Relaxed crystal structures

ThPd8 (I4/mmm), relaxed in r2SCAN:
{"group": "I4/mmm", "cell": {"a": 8.499, "c": 4.101}, "sites": [["Th", "2a", 0, 0, 0], ["Pd", "8h", 0.3287, 0.3287, 0], ["Pd", "8i", 0.3371, 0, 0]]}

ThPd5Ga2 (I4/mmm), relaxed in r2SCAN:
{"group": "I4/mmm", "cell": {"a": 4.23, "c": 14.789}, "sites": [["Th", "2a", 0, 0, 0], ["Pd", "2b", 0, 0, 0.5], ["Pd", "8g", 0, 0.5, 0.1442], ["Ga", "4e", 0, 0, 0.2541]]}

ThPd2Ge2 (I4/mmm), relaxed in r2SCAN:
{"group": "I4/mmm", "cell": {"a": 4.317, "c": 10.161}, "sites": [["Th", "2a", 0, 0, 0], ["Pd", "4d", 0, 0.5, 0.25], ["Ge", "4e", 0, 0, 0.3789]]}

ThPdAuSi2 (I-4m2), relaxed in r2SCAN:
{"group": "I-4m2", "cell": {"a": 4.24, "c": 10.236}, "sites": [["Th", "2a", 0, 0, 0], ["Pd", "2c", 0, 0.5, 0.25], ["Au", "2d", 0, 0.5, 0.75], ["Si", "4e", 0, 0, 0.3851]]}
